Relaxed surfaces of SbCa2Ag3O6 (C2/m)

Miller indices refer to the conventional cell with roughly a = 5.8 Å, b = 10.0 Å, c = 6.7 Å, beta = 106.7°. A slab's termination, or an adsorbate's site, needn't be the most stable one. Unless it was free, the lattice is the bulk crystal's, which may come from another functional.

A (010) slab (9 Ag, 6 Ca, 18 O and 3 Sb atoms), relaxed in r2SCAN:
36
Lattice="5.8491 0 0 2.0533 6.2308 0 0 0 28.6175" pbc="T T F"
Ca 0 0 7.609
O 3.855 1.065 7.784
O 4.047 5.166 7.784
Ag 3.951 3.115 7.89
Sb 2.925 0 9.173
O 1.203 1.061 9.193
O 6.7 5.169 9.193
Ag 1.027 3.115 9.298
O 3.757 1.044 10.691
Ag 3.951 3.115 10.744
O 4.145 5.186 10.691
Ca 0 0 10.927
Ca 2.925 0 12.601
O 0.843 1.055 12.831
Ag 1.027 3.115 12.836
O 7.059 5.176 12.831
Sb 0 0 14.309
O 4.15 1.055 14.309
Ag 3.951 3.115 14.309
O 3.752 5.176 14.309
O 0.843 1.055 15.787
Ag 1.027 3.115 15.781
O 7.059 5.176 15.787
Ca 2.925 0 16.016
Ca 0 0 17.69
O 3.757 1.044 17.926
Ag 3.951 3.115 17.873
O 4.145 5.186 17.926
Ag 1.027 3.115 19.319
Sb 2.925 0 19.445
O 1.203 1.061 19.424
O 6.7 5.169 19.424
Ag 3.951 3.115 20.727
O 3.855 1.065 20.834
O 4.047 5.166 20.834
Ca 0 0 21.008
